Relaxed structures: amorphous SiO2/HfO2 with an oxide layer of 75% Pb and 25% Nb

Each slab has the added oxide between SiO2 below and HfO2 above. Learned potentials melted, quenched and relaxed it. DFT then relaxed only its middle, for up to 12 steps.

A slab (Hf24Nb2O107Pb6Si24), relaxed in r2SCAN:
163
Lattice="10.5 0 0 0 10.5 0 0 0 29" pbc="T T F"
O 3.771 7.743 5.011
O 9.585 5.311 5.114
O 9.465 2.635 5.237
O 9.933 0.17 5.289
O 1.26 6.575 5.288
O 5.697 9.625 5.291
O 1.648 9.165 5.388
O 7.476 1.032 5.651
Si 2.315 7.725 5.707
O 9.752 8.157 5.667
O 6.062 6.858 5.782
Si 5.131 8.196 5.798
Si 10.224 6.617 5.852
Si 9.016 1.282 6.005
O 4.958 1.707 5.988
Si 9.757 3.975 6.042
Si 0.182 9.459 6.004
Si 6.038 0.501 6.114
O 5.662 4.224 6.356
O 0.708 3.971 6.759
Si 4.71 3.021 6.926
O 3.136 3.356 6.954
Si 5.891 5.716 6.956
O 8.655 4.036 7.231
O 2.402 7.455 7.317
O 9.818 6.382 7.424
O 4.741 8.423 7.368
O 9.345 1.273 7.625
O 0.458 9.829 7.58
O 6.136 0.165 7.674
Si 1.774 3.389 7.824
O 4.539 5.926 7.847
O 7.151 5.95 7.945
Si 8.667 5.42 8.065
Si 3.788 7.325 8.124
O 1.317 1.88 8.255
Si 0.189 0.711 8.414
O 5.104 2.772 8.47
Si 5.899 0.003 9.241
O 1.926 4.074 9.303
O 9.116 5.173 9.539
O 3.493 7.777 9.642
O 4.308 10.339 9.569
O 6.645 9.21 9.897
O 0.043 0.256 9.952
O 6.468 1.341 10.02
Si 5.711 2.817 10.007
O 6.676 4.08 10.384
Si 3.668 9.171 10.493
O 1.792 1.833 10.819
Si 1.568 3.416 10.773
Si 9.88 5.301 10.94
O 0.495 6.424 10.945
O 6.434 6.7 10.881
O 2.255 9.691 11.089
Si 1.14 0.402 11.181
O 4.642 2.771 11.2
O 0.058 3.811 11.2
Si 6.338 8.28 11.257
Si 6.971 5.281 11.511
O 4.762 8.725 11.626
O 8.571 5.375 11.915
Pb 8.049 0.3 12.036
O 2.568 3.972 11.951
Pb 2.203 6.46 12.284
O 7.348 8.719 12.401
O 0.274 0.37 12.534
Si 3.737 2.877 12.565
O 6.293 5.003 12.913
O 3.179 1.457 12.999
O 6.408 0.824 13.567
O 0.581 5.63 13.571
O 4.338 3.606 13.88
Pb 9.584 3.917 14.322
Pb 4.141 10.424 14.306
O 8.822 0.599 14.441
O 1.741 9.792 14.504
Nb 0.312 0.499 14.553
Hf 6.08 4.222 14.776
Si 7.292 1.085 14.892
O 0.736 2.218 14.874
Si 0.59 6.423 14.987
O 7.319 2.707 15.112
O 10.207 7.784 15.133
O 2.093 6.981 15.242
O 7.364 5.61 15.559
Pb 7.988 7.83 15.629
O 10.45 5.284 15.966
O 3.411 1.392 16.118
Pb 2.769 3.655 16.053
O 6.793 0.285 16.2
Hf 1.61 8.677 16.303
O 0.099 10.224 16.4
O 5.307 4.377 16.6
O 3.396 9.445 16.653
Hf 6.794 5.387 17.626
O 5.596 6.984 17.745
O 1.022 7.273 17.729
Nb 3.381 0.552 17.808
O 8.654 4.235 17.794
O 8.546 6.851 17.788
O 1.487 4.374 17.913
O 1.624 1.699 17.983
O 5.035 1.782 17.976
O 8.617 1.351 18.098
Hf 10.32 5.426 18.109
Hf 6.643 0.492 18.23
Hf 10.485 0.452 18.376
O 1.835 9.764 18.492
O 4.814 9.918 18.723
O 7.182 9.215 18.927
O 6.635 4.094 19.249
Hf 5.204 8.007 19.34
Hf 8.548 2.976 19.42
O 10.05 9.292 19.396
Hf 1.655 3.12 19.514
Hf 8.54 7.912 19.525
Hf 1.435 8.08 19.513
Hf 4.948 3 19.597
O 3.397 4.136 19.65
O 10.266 4.103 19.726
O 3.313 7.364 19.835
O 3.299 1.541 19.916
O 10.328 6.75 19.946
O 6.819 1.605 19.974
O 10.364 1.626 19.999
O 6.835 6.859 20.047
O 1.562 2.776 21.63
O 5.067 2.775 21.623
O 8.566 2.776 21.626
O 1.567 8.027 21.64
O 5.069 8.028 21.64
O 8.57 8.03 21.641
O 1.566 0.249 21.827
O 5.066 0.248 21.826
O 8.566 0.249 21.834
O 1.568 5.501 21.827
O 5.068 5.501 21.823
O 8.567 5.504 21.828
Hf 3.316 1.365 22.11
Hf 6.816 1.364 22.111
Hf 10.316 1.367 22.115
Hf 3.318 6.618 22.12
Hf 6.817 6.619 22.12
Hf 10.318 6.619 22.122
Hf 1.566 4.03 23.214
Hf 5.066 4.028 23.208
Hf 8.565 4.028 23.212
Hf 1.566 9.283 23.222
Hf 5.066 9.282 23.223
Hf 8.567 9.281 23.226
O 3.318 2.737 23.579
O 6.815 2.734 23.581
O 10.313 2.736 23.587
O 3.318 5.177 23.641
O 6.814 5.175 23.641
O 10.316 5.177 23.642
O 3.316 7.989 23.594
O 6.818 7.986 23.596
O 10.319 7.989 23.597
O 3.316 10.432 23.644
O 6.813 10.43 23.647
O 10.318 10.431 23.648

A slab (Hf24Nb2O107Pb6Si24), relaxed in r2SCAN:
163
Lattice="10.5 0 0 0 10.5 0 0 0 30" pbc="T T F"
O 0.125 0.099 5.342
O 0.422 7.996 5.399
O 2.744 9.601 5.549
O 8.546 9.056 5.645
O 8.246 1.367 5.766
Si 1.164 9.407 5.807
O 8.871 6.288 5.909
Si 9.131 0.048 6.048
O 7.656 3.997 5.95
Si 9.46 7.758 6.129
O 4.395 0.877 6.498
O 6.388 6.367 6.486
O 4.925 8.612 6.563
Si 7.702 5.45 6.685
Si 3.871 9.848 6.733
Si 7.792 2.586 6.756
O 3.899 6.18 7.206
Si 5.206 7.167 7.246
O 3.931 3.467 7.31
O 6.352 2.299 7.409
O 1.158 9.436 7.419
Si 4.771 2.083 7.542
O 9.299 10.493 7.678
O 9.624 7.905 7.765
O 8.867 2.793 7.967
Si 3.706 4.853 8.142
Si 10.282 9.322 8.225
O 7.91 5.144 8.29
O 3.472 9.816 8.321
O 2.251 5.004 8.84
O 5.641 7.363 8.811
O 4.45 1.598 9.055
Si 8.786 3.986 9.078
O 10.232 4.601 9.365
O 4.779 4.995 9.39
Si 4.021 0.135 9.587
O 10.333 9.522 9.805
Si 1.192 4.713 10.032
Si 5.455 6.32 10.068
O 5.286 9.942 10.286
O 8.048 3.586 10.439
O 2.814 0.191 10.619
O 7.763 9.389 10.596
O 1.409 3.316 10.844
O 6.787 5.86 10.904
O 1.255 6.05 10.961
Si 9.317 9.225 11.053
O 4.551 7.029 11.262
O 9.661 7.657 11.413
Si 6.482 10.019 11.355
Si 7.417 4.542 11.589
Si 0.676 7.278 11.826
O 1.59 8.65 11.762
O 6.662 1.027 11.906
Si 2.236 10.15 12.012
Si 1.532 2.626 12.331
O 6.301 3.64 12.349
O 9.567 10.181 12.281
O 1.392 0.98 12.497
O 6.098 9.094 12.641
O 8.597 4.795 12.708
O 2.956 3.076 12.873
Si 6.691 2.189 13.021
Nb 4.713 7.827 12.995
O 3.418 9.87 13.115
O 0.269 3.219 13.198
O 0.687 6.752 13.376
O 8.272 2.326 13.508
Si 9.29 3.62 13.643
O 5.681 6.755 13.96
O 3.129 7.5 14.181
O 5.749 2.014 14.301
Pb 9.381 10.286 14.423
Si 1.528 7.516 14.513
O 1.089 9.111 14.56
Pb 3.914 3.327 14.704
O 9.23 4.096 15.21
Hf 2.883 10.067 15.167
O 3.133 1.415 15.568
Pb 7.065 4.717 15.663
O 4.61 9.327 15.79
O 10.235 1.553 15.915
O 1.441 6.877 15.995
O 9.394 8.333 16.182
Pb 5.749 0.718 16.72
Pb 4.446 7.331 16.774
Nb 9.63 2.825 17.007
O 2.059 9.444 17.005
O 7.607 3.055 17.129
O 7.473 6.655 17.078
Si 8.13 8.146 17.152
O 7.121 9.376 17.344
Hf 0.532 8.004 17.38
O 0.634 3.745 17.621
Pb 2.615 2.567 17.966
O 0.154 6.462 18.511
O 9.332 1.745 18.619
O 4.187 0.707 18.65
O 3.834 8.217 18.711
O 8.854 8.158 18.66
O 8.925 4.468 18.975
Hf 2.599 9.909 18.971
O 6.781 0.976 19.117
O 1.42 0.997 19.217
O 2.891 4.606 19.201
Hf 7.788 6.095 19.155
Hf 7.574 2.932 19.349
O 6.228 4.866 19.253
O 0.911 8.832 19.285
Hf 0.915 4.855 19.59
O 6.483 7.722 19.564
Hf 7.476 9.631 19.564
Hf 5.026 1.1 20.511
Hf 10.322 1.477 20.46
O 0.707 3.157 20.536
Hf 4.526 4.399 20.464
Hf 4.768 8.097 20.512
O 5.981 2.857 20.603
Hf 10.299 7.713 20.554
O 9.04 9.811 20.8
O 3.58 2.634 20.927
O 1.059 6.313 20.93
O 8.671 6.535 20.882
O 3.444 9.768 20.875
O 6.013 9.8 20.884
O 8.634 2.516 20.967
O 4.03 6.298 20.963
O 4.752 1.034 22.596
O 10.004 1.035 22.607
O 4.752 4.541 22.601
O 10.003 4.538 22.608
O 4.752 8.034 22.598
O 10.005 8.032 22.608
O 2.225 1.034 22.794
O 7.477 1.035 22.797
O 2.223 4.538 22.788
O 7.478 4.536 22.798
O 2.222 8.031 22.794
O 7.476 8.036 22.8
Hf 3.341 2.787 23.075
Hf 8.594 2.785 23.088
Hf 3.343 6.285 23.08
Hf 8.594 6.287 23.091
Hf 3.34 9.783 23.078
Hf 8.592 9.785 23.09
Hf 0.759 1.033 24.189
Hf 6.002 1.034 24.182
Hf 0.76 4.534 24.189
Hf 6.006 4.535 24.185
Hf 0.757 8.032 24.192
Hf 6.002 8.035 24.186
O 4.709 2.786 24.55
O 1.907 2.787 24.605
O 7.151 2.785 24.609
O 9.964 2.785 24.562
O 1.906 6.28 24.612
O 4.708 6.294 24.559
O 7.15 6.283 24.613
O 9.961 6.291 24.568
O 1.907 9.782 24.611
O 4.709 9.786 24.551
O 7.151 9.786 24.613
O 9.965 9.787 24.561

A slab (Hf24Nb2O107Pb6Si24), relaxed in r2SCAN:
163
Lattice="10.5 0 0 0 10.5 0 0 0 30" pbc="T T F"
O 7.008 1.477 5.433
O 7.602 4.289 5.466
O 7.91 9.407 5.519
O 3.692 1.853 5.633
O 3.615 4.779 5.734
O 8.846 6.849 5.692
O 2.352 7.379 5.809
O 5.194 10.15 5.837
O 0.074 8.82 6.042
O 2.514 9.981 6.135
Si 6.789 10.482 6.078
Si 7.038 2.917 6.203
Si 9.007 8.393 6.244
Si 7.943 5.652 6.339
Si 3.836 0.393 6.387
Si 3.943 3.288 6.388
Si 1.629 8.667 6.53
Si 2.973 6.073 6.556
O 5.534 3.272 6.744
O 6.534 6.389 6.651
O 1.665 5.462 7.308
O 8.116 2.613 7.369
O 2.869 3.189 7.618
O 4.109 6.675 7.562
O 8.678 5.124 7.703
O 6.96 10.434 7.698
O 8.649 8.45 7.843
O 0.127 3.354 7.921
O 3.984 0.674 7.993
Si 5.672 6.67 7.982
Si 1.584 4.051 8.086
Si 9.042 3.619 8.217
O 1.655 8.47 8.156
Si 7.398 9.168 8.619
O 6.181 8.06 8.678
O 5.913 5.393 8.95
Si 3.671 0.578 9.61
O 8.622 3.443 9.741
O 1.583 4.295 9.691
Si 1.636 8.789 9.723
O 2.316 10.243 9.885
O 8.006 9.437 10.072
O 0.15 8.874 10.345
O 3.437 1.99 10.369
O 2.54 7.609 10.411
Si 5.741 5.29 10.55
O 4.857 10.345 10.458
O 4.55 4.236 10.562
Si 0.934 3.822 11.096
Si 9.258 9.286 11.114
O 0.367 2.301 11.214
Si 8.582 4.066 11.225
O 5.061 6.63 11.2
O 7.191 4.964 11.3
Si 3.695 3.194 11.416
O 10.091 4.753 11.435
Si 3.578 7.242 11.612
O 9.378 0.268 11.748
O 2.279 3.753 12.02
Si 4.917 9.9 12.043
Si 9.767 1.711 12.262
O 8.544 2.815 12.266
O 9.069 8.211 12.295
O 3.93 8.639 12.334
O 6.405 9.593 12.472
O 4.678 3.02 12.684
O 2.837 6.334 12.719
O 4.189 0.499 13.029
Pb 7.249 7.902 13.475
Pb 1.123 7.415 13.725
O 10.383 1.562 13.76
Nb 4.986 1.81 14.163
O 6.785 1.606 14.272
O 0.104 5.696 14.452
Pb 4.351 5.444 14.601
O 4.168 3.204 15.261
O 7.379 9.456 15.27
Si 10.296 1.769 15.356
O 2.719 6.676 15.649
O 10.438 3.359 15.707
Si 10.065 4.942 15.728
O 4.949 0.649 15.795
Nb 7.061 0.531 16.02
O 8.898 1.225 15.994
O 8.474 5.087 15.963
O 0.986 1.072 16.218
Pb 2.514 9.986 16.242
O 6.617 2.559 16.776
O 5.489 5.588 16.935
Hf 7.05 4.378 17.137
O 0.296 5.521 17.155
Pb 4.407 2.424 17.438
Hf 2.051 6.642 17.431
O 1.069 8.507 17.381
O 6.581 10.435 17.86
Pb 10.289 2.284 18.39
O 3.04 4.969 18.433
O 3.667 0.068 18.491
O 3.589 7.63 18.603
O 8.397 4.32 18.723
O 9.402 0.206 18.804
O 8.956 7.452 18.782
O 6.171 7.562 18.776
O 5.809 4.04 18.93
Hf 5.314 9.354 18.933
Hf 4.993 5.888 18.961
Hf 10.329 8.958 19.012
Hf 9.961 5.615 19.173
O 1.775 2.072 19.4
O 0.998 7.002 19.478
O 0.706 4.36 20.014
Hf 2.792 0.611 20.241
O 6.583 1.93 20.19
Hf 2.575 3.934 20.199
O 1.436 9.513 20.165
Hf 7.976 0.553 20.317
Hf 7.297 3.778 20.4
Hf 7.6 7.514 20.352
Hf 2.6 7.765 20.404
O 6.635 9.438 20.428
O 6.44 5.797 20.539
O 3.625 5.853 20.744
O 3.784 2.33 20.832
O 9.02 2.32 20.772
O 9.151 9.13 20.819
O 3.973 9.291 20.765
O 9.001 5.885 20.87
O 2.641 4.047 22.445
O 7.89 4.037 22.445
O 7.89 7.539 22.449
O 2.64 7.555 22.448
O 7.89 0.536 22.451
O 2.641 0.553 22.451
O 5.17 0.544 22.644
O 10.42 0.546 22.647
O 5.17 4.044 22.641
O 10.42 4.043 22.647
O 5.17 7.547 22.643
O 10.418 7.548 22.648
Hf 4.054 2.294 22.93
Hf 9.306 2.293 22.932
Hf 4.058 5.795 22.926
Hf 9.308 5.793 22.932
Hf 4.053 9.296 22.933
Hf 9.304 9.296 22.935
Hf 1.39 0.549 24.038
Hf 6.639 0.539 24.035
Hf 1.395 4.046 24.033
Hf 6.643 4.039 24.031
Hf 1.392 7.549 24.035
Hf 6.641 7.539 24.034
O 2.688 2.302 24.407
O 7.935 2.287 24.404
O 2.691 5.799 24.399
O 7.94 5.783 24.404
O 2.686 9.3 24.408
O 7.935 9.284 24.409
O 0.245 2.298 24.463
O 5.494 2.292 24.458
O 0.25 5.798 24.458
O 5.497 5.792 24.455
O 0.243 9.301 24.464
O 5.493 9.292 24.462

A slab (Hf24Nb2O107Pb6Si24), relaxed in r2SCAN:
163
Lattice="10.5 0 0 0 10.5 0 0 0 30" pbc="T T F"
O 9.705 2.914 5.442
O 0.666 5.363 5.36
O 2.442 7.147 5.729
O 4.953 0.424 5.8
O 10.183 0.298 5.869
O 7.594 1.298 5.88
O 0.193 8.203 5.966
O 2.316 9.972 5.966
Si 9.18 1.547 6.218
Si 10.303 4.247 6.175
O 4.221 5.457 6.208
Si 0.956 6.766 6.183
O 5.508 2.968 6.335
O 4.506 8.368 6.428
Si 0.749 9.684 6.432
Si 6.073 1.426 6.482
O 6.653 5.391 6.473
Si 3.874 9.891 6.503
O 9.153 5.271 6.634
Si 3.725 6.947 6.665
Si 5.353 4.503 6.852
O 0.578 3.699 7.496
Si 7.882 5.614 7.478
O 9.308 1.839 7.817
O 0.909 6.389 7.782
O 6.154 0.969 8.048
O 7.91 7.113 8.129
O 0.769 9.697 8.065
O 3.804 10.355 8.067
O 3.369 6.848 8.262
O 5.13 4.514 8.473
Si 10.492 2.656 8.592
O 7.689 4.542 8.7
Si 4.909 0.551 9.017
O 1.204 1.643 8.97
Si 2.011 6.292 8.968
Si 1.064 0.074 9.393
Si 6.281 4.431 9.681
O 2.175 4.892 9.709
O 4.32 1.841 9.793
Si 7.802 7.018 9.786
O 9.787 3.248 9.912
O 5.276 9.89 10.073
O 1.734 7.346 10.185
O 2.351 9.931 10.206
O 6.544 6.024 10.284
O 7.039 3.106 10.442
O 7.425 8.446 10.388
O 9.213 6.574 10.472
O 10.393 10.403 10.513
O 4.939 4.219 10.862
Si 8.568 3.216 10.984
Si 4.172 2.767 11.107
Si 2.253 8.575 11.08
Si 6.447 9.497 11.089
Si 2.02 4.63 11.315
O 7.26 0.327 11.402
O 2.601 3.125 11.437
O 0.482 4.854 11.675
Si 9.623 5.735 11.819
O 8.493 4.578 11.9
O 3.563 8.166 11.967
O 8.912 2.083 12.082
Si 0.247 10.263 12.121
O 1.077 8.795 12.226
O 2.779 5.597 12.392
Pb 5.048 6.03 12.357
O 4.692 2.122 12.473
O 5.878 8.893 12.496
Si 8.214 0.727 12.632
O 1.095 0.924 12.723
O 9.324 10.074 12.895
O 9.802 6.6 13.148
Si 4.397 8.97 13.227
O 3.669 10.306 13.505
Pb 6.314 3.006 13.669
Pb 1.315 6.978 13.84
O 7.373 1.042 13.959
Pb 2.717 1.653 14.006
O 4.484 8.012 14.538
O 4.98 2.301 15.287
Pb 8.078 1.456 16.284
O 6.28 4.419 16.51
Pb 8.144 8.439 16.475
Hf 4.515 8.328 16.602
Nb 4.835 3.259 16.84
O 3.151 4.018 16.836
O 3.249 9.886 16.799
O 6.656 10.193 16.799
O 9.72 0.026 16.981
O 6.253 7.256 17.072
O 3.537 6.854 17.347
O 5.182 1.888 18.155
Hf 6.7 5.549 18.184
O 8.519 6.588 18.374
O 1.162 1.147 18.496
Hf 2.793 5.288 18.497
O 1.056 6.445 18.533
O 1.086 3.954 18.617
O 8.247 4.077 18.583
O 1.081 9.186 18.642
O 8.205 1.23 18.661
O 4.856 4.523 18.716
O 8.217 9.213 18.687
O 4.787 9.256 18.662
Hf 2.773 10.351 18.659
Nb 10.007 0.075 18.841
Hf 6.508 0.013 18.888
Hf 9.971 5.234 19.059
O 3.176 1.504 19.908
O 6.353 6.752 19.868
Hf 1.333 2.571 20.046
Hf 8.141 2.688 20.129
Hf 4.808 2.866 20.087
O 3.099 6.708 20.061
Hf 1.219 7.794 20.092
Hf 8.221 7.819 20.12
Hf 4.709 7.906 20.189
O 6.368 1.467 20.338
O 10.001 1.475 20.253
O 2.951 3.982 20.482
O 9.949 6.683 20.496
O 2.927 9.223 20.508
O 9.934 9.243 20.512
O 6.53 3.973 20.616
O 9.928 3.958 20.619
O 6.498 9.217 20.591
O 1.217 2.83 22.233
O 4.72 2.828 22.228
O 8.219 2.832 22.228
O 1.226 8.081 22.215
O 4.72 8.079 22.226
O 8.219 8.081 22.219
O 1.223 0.11 22.412
O 4.724 0.106 22.424
O 8.221 0.109 22.419
O 1.225 5.355 22.417
O 4.723 5.355 22.418
O 8.223 5.359 22.416
Hf 2.973 4.24 22.712
Hf 6.473 4.241 22.707
Hf 9.972 4.243 22.712
Hf 2.972 9.492 22.704
Hf 6.473 9.493 22.709
Hf 9.972 9.496 22.698
Hf 1.222 1.575 23.813
Hf 4.723 1.578 23.814
Hf 8.223 1.58 23.812
Hf 1.225 6.832 23.801
Hf 4.724 6.826 23.808
Hf 8.224 6.831 23.804
O 2.969 0.429 24.232
O 6.475 0.43 24.24
O 9.975 0.432 24.229
O 2.972 2.872 24.188
O 6.47 2.872 24.183
O 9.966 2.876 24.189
O 2.975 5.682 24.233
O 6.474 5.68 24.232
O 9.974 5.686 24.231
O 2.967 8.124 24.178
O 6.476 8.121 24.181
O 9.974 8.127 24.169

A slab (Hf24Nb2O107Pb6Si24), relaxed in r2SCAN:
163
Lattice="10.5 0 0 0 10.5 0 0 0 30" pbc="T T F"
O 9.567 7.525 5.286
O 6.724 8.22 5.264
O 1.742 6.793 5.742
O 4.538 7.1 5.785
Si 8.147 7.855 6.054
Si 5.357 8.448 6.203
Si 0.199 6.823 6.264
O 7.968 3.675 6.434
O 10.166 5.298 6.514
Si 3.17 6.574 6.514
O 4.016 9.436 6.545
O 6.979 1.038 6.727
O 5.403 3.307 6.715
O 3.407 5.007 6.766
O 8.493 9.266 6.836
O 7.877 6.436 6.899
Si 6.842 2.643 7.062
Si 8.683 5.002 7.12
Si 7.304 10.127 7.547
O 6.141 8.973 7.56
Si 4.506 4.257 7.681
O 0.11 7.643 7.666
O 3.148 7.397 7.919
Si 3.329 9.028 7.993
O 1.824 9.548 8.243
O 5.345 5.358 8.595
O 6.963 2.756 8.672
O 3.683 3.305 8.692
O 8.854 4.557 8.693
Si 0.592 8.653 8.83
O 7.638 0.006 9.074
O 9.391 1.949 9.32
O 4.172 9.455 9.309
O 10.077 9.801 9.313
Si 8.328 3.2 9.451
Si 9.056 0.421 9.739
O 0.781 7.69 10.112
Si 5.524 5.752 10.187
Si 3.869 3.209 10.324
O 4.952 7.243 10.435
Si 4.36 8.712 10.735
O 4.592 1.837 10.808
O 4.771 4.47 10.863
O 6.964 5.875 10.905
O 2.408 3.4 11.048
O 7.885 3.375 10.98
O 0.45 5.309 11.184
O 9.078 0.385 11.316
Si 0.106 6.91 11.356
O 9.052 7.248 11.538
O 3.011 8.373 11.574
O 5.108 9.815 11.632
Si 1.665 4.538 11.95
Si 5.194 0.89 12.034
O 2.79 5.713 12.213
Si 7.833 6.382 12.21
O 6.775 1.109 12.267
Si 8.324 0.883 12.626
Si 7.952 3.595 12.594
Si 2.532 7.257 12.635
O 0.906 7.41 12.712
O 8.617 5.056 12.82
O 8.871 2.345 13.117
O 4.382 1.329 13.357
O 1.2 3.887 13.359
O 6.995 7.074 13.37
O 6.622 3.637 13.526
O 8.725 10.224 13.629
Pb 4.351 3.638 13.844
Pb 2.35 0.134 13.899
O 3.238 7.535 14.036
O 6.021 9.69 14.763
O 0.508 9.467 15.006
Si 9.394 9.729 14.993
O 1.331 1.731 15.206
Hf 6.765 8.046 15.242
O 8.925 8.176 15.194
Nb 0.655 3.817 15.259
O 0.297 5.632 15.467
Si 3.534 6.937 15.555
Pb 7.035 4.514 15.73
O 3.162 5.371 15.709
O 5.112 7.024 15.834
O 9.541 3.18 15.867
Hf 0.491 7.616 15.931
O 3.336 0.296 15.985
O 5.021 3.546 16.005
O 8.935 0.313 16.082
Pb 5.573 0.587 16.385
O 2.445 7.761 16.427
O 1.785 3.486 16.745
Nb 2.131 1.361 16.989
O 7.094 8.487 17.186
Hf 9.015 1.783 17.364
O 7.318 2.895 17.388
Hf 3.61 4.301 17.433
O 10.341 8.217 17.577
O 0.398 1.494 17.99
O 3.427 2.28 18.044
O 1.988 10.235 18.268
O 2.351 5.338 18.634
O 8.452 0.179 18.704
O 5.14 9.825 18.66
O 5.295 4.726 18.797
O 8.422 5.434 18.766
Hf 7.027 9.074 19.026
Hf 7.259 3.894 19.146
Hf 0.058 9.438 19.095
O 9.072 2.716 19.402
Hf 3.375 9.281 19.398
O 3.788 7.399 19.95
O 1.405 8.236 19.917
O 9.025 8.326 19.864
O 6.63 7.391 20.033
Pb 0.858 2.364 20.19
Hf 1.875 6.266 20.293
O 6.697 2.37 20.381
Hf 5.161 6.054 20.429
Hf 8.625 6.466 20.407
Hf 8.298 1.122 20.549
Pb 4.498 2.039 20.617
O 10.308 0.326 20.733
O 10.483 5.534 20.831
O 6.995 10.206 20.933
O 3.441 10.396 20.949
O 3.422 5.07 21.033
O 6.995 5.065 20.965
O 1.662 1.152 22.606
O 5.173 1.153 22.603
O 8.667 1.159 22.603
O 1.67 6.402 22.598
O 5.165 6.404 22.601
O 8.666 6.407 22.598
O 1.668 3.872 22.794
O 5.166 3.874 22.791
O 8.667 3.879 22.798
O 1.665 9.124 22.796
O 5.166 9.126 22.8
O 8.666 9.129 22.794
Hf 3.417 4.99 23.081
Hf 6.916 4.993 23.081
Hf 10.418 4.991 23.081
Hf 3.416 10.239 23.086
Hf 6.916 10.245 23.088
Hf 10.416 10.244 23.087
Hf 1.666 2.405 24.189
Hf 5.167 2.407 24.185
Hf 8.666 2.406 24.19
Hf 1.665 7.652 24.184
Hf 5.165 7.653 24.187
Hf 8.665 7.657 24.183
O 3.418 1.11 24.556
O 6.92 1.112 24.563
O 10.414 1.111 24.564
O 3.417 3.552 24.611
O 6.914 3.555 24.61
O 10.417 3.554 24.613
O 3.416 6.358 24.556
O 6.915 6.361 24.555
O 10.418 6.36 24.552
O 3.413 8.8 24.615
O 6.916 8.803 24.613
O 10.414 8.802 24.611

A slab (Hf24Nb2O107Pb6Si24), relaxed in r2SCAN:
163
Lattice="10.5 0 0 0 10.5 0 0 0 30" pbc="T T F"
O 8.241 4.316 5.336
O 5.349 4.508 5.469
O 0.232 5.026 5.456
O 10.277 2.437 5.858
O 2.716 5.594 5.87
O 0.695 7.567 5.926
Si 9.689 3.949 6.042
O 0.072 10.287 6.104
Si 6.854 4.629 6.151
O 8.18 1.117 6.298
Si 1.188 6.043 6.273
O 2.595 9.152 6.285
Si 3.985 4.705 6.395
O 5.634 1.477 6.518
O 3.477 3.138 6.633
Si 0.996 9.025 6.593
Si 9.772 1.103 6.656
O 6.851 6.189 6.661
O 5.046 8.304 7.098
Si 7.044 1.832 7.213
Si 4.295 1.884 7.33
O 6.988 3.467 7.303
Si 3.743 9.258 7.434
O 3.729 0.395 7.648
O 4.532 5.652 7.645
Si 5.669 6.847 7.6
O 9.613 4.097 7.669
O 0.929 5.877 7.884
O 0.747 9.041 8.203
O 9.845 1.242 8.308
O 7.288 1.22 8.709
O 4.702 2.615 8.715
Si 10.188 5.199 8.707
O 3.22 8.6 8.827
O 8.946 6.193 8.992
O 6.398 7.083 9.025
Si 8.696 1.357 9.44
Si 1.736 8.895 9.478
Si 7.758 6.827 9.885
O 0.286 4.503 10.048
O 8.745 2.828 10.093
Si 4.306 2.861 10.289
O 1.171 7.649 10.357
O 8.208 8.292 10.376
O 1.674 10.207 10.431
O 3.07 1.837 10.507
O 3.891 4.378 10.511
O 8.851 0.29 10.603
Si 10.033 3.32 10.905
O 0.542 2.098 11.069
Si 1.839 1.118 11.209
O 7.649 5.837 11.18
Si 8.7 9.419 11.399
O 5.39 2.461 11.473
Pb 2.464 5.238 11.844
Si 0.548 7.751 11.878
O 10.142 9.085 12.041
O 10.016 6.508 12.089
O 9.46 4.005 12.244
Si 8.765 5.5 12.34
O 7.681 9.552 12.62
O 2.029 1.013 12.813
O 1.772 7.788 12.878
Si 5.67 2.423 13.069
O 7.013 1.491 13.288
O 2.024 3.672 13.51
O 5.93 3.855 13.78
O 8.061 5.472 13.758
O 4.556 1.629 13.924
Si 1.621 2.157 13.942
Si 7.213 10.448 13.873
O 0.075 1.946 14.271
O 5.393 6.753 14.294
O 5.987 9.615 14.491
Pb 1.135 8.666 14.851
O 8.311 0.241 15.041
Pb 8.715 2.546 14.967
Nb 6.425 5.385 14.951
O 0.396 6.399 15.006
O 3.462 9.967 15.082
Nb 4.552 8.343 15.203
Si 3.881 1.036 15.279
O 2.443 1.819 15.343
O 2.974 7.407 15.4
Pb 2.077 5.097 15.656
O 7.712 6.292 16.043
O 5.593 4.726 16.537
Hf 9.637 6.251 16.521
O 4.772 1.203 16.615
Pb 7.793 9.087 16.693
O 5.221 8.201 16.841
O 0.046 4.51 16.951
O 10.105 8.139 16.979
Pb 0.042 1.252 17.785
O 6.274 9.903 18.546
Hf 4.898 0.986 18.605
O 9.087 2.975 18.622
Hf 5.188 4.897 18.561
O 9.101 6.267 18.636
O 3.853 6.427 18.608
O 6.402 6.569 18.61
O 3.748 9.803 18.637
O 8.906 9.759 18.626
O 4.256 3.005 18.687
O 1.064 6.407 18.661
O 1.285 2.731 18.93
Hf 0.004 4.518 19.031
Hf 5.17 8.159 18.97
Hf 10.412 8.241 19.04
O 0.964 10.093 19.044
O 6.52 1.436 19.845
O 6.684 4.469 19.873
Hf 7.755 6.397 20.132
Hf 7.684 10.04 20.145
Hf 7.932 2.855 20.206
Hf 2.807 3.092 20.169
Hf 2.488 6.397 20.151
Hf 2.524 9.767 20.218
O 6.627 8.225 20.423
O 3.589 1.145 20.499
O 1.456 4.661 20.476
O 1.381 8.101 20.495
O 3.975 4.758 20.596
O 3.888 8.149 20.63
O 9.133 8.087 20.626
O 8.992 1.115 20.719
O 9.148 4.657 20.673
O 2.703 2.914 22.306
O 7.953 2.908 22.306
O 2.702 6.409 22.305
O 7.952 6.412 22.305
O 2.701 9.908 22.304
O 7.951 9.91 22.307
O 5.231 2.909 22.503
O 10.482 2.909 22.502
O 5.231 6.411 22.501
O 10.48 6.405 22.502
O 5.232 9.91 22.502
O 10.478 9.908 22.502
Hf 4.119 1.159 22.786
Hf 9.367 1.159 22.788
Hf 4.117 4.66 22.789
Hf 9.367 4.657 22.789
Hf 4.117 8.161 22.788
Hf 9.366 8.156 22.788
Hf 1.455 2.909 23.892
Hf 6.705 2.909 23.892
Hf 1.454 6.406 23.892
Hf 6.703 6.41 23.891
Hf 1.453 9.907 23.889
Hf 6.705 9.909 23.893
O 0.31 1.159 24.315
O 2.751 1.161 24.257
O 5.559 1.159 24.317
O 8.002 1.162 24.264
O 0.308 4.657 24.318
O 2.751 4.662 24.264
O 5.558 4.661 24.316
O 7.999 4.66 24.261
O 0.31 8.157 24.312
O 2.752 8.159 24.262
O 5.56 8.162 24.315
O 8.002 8.159 24.264
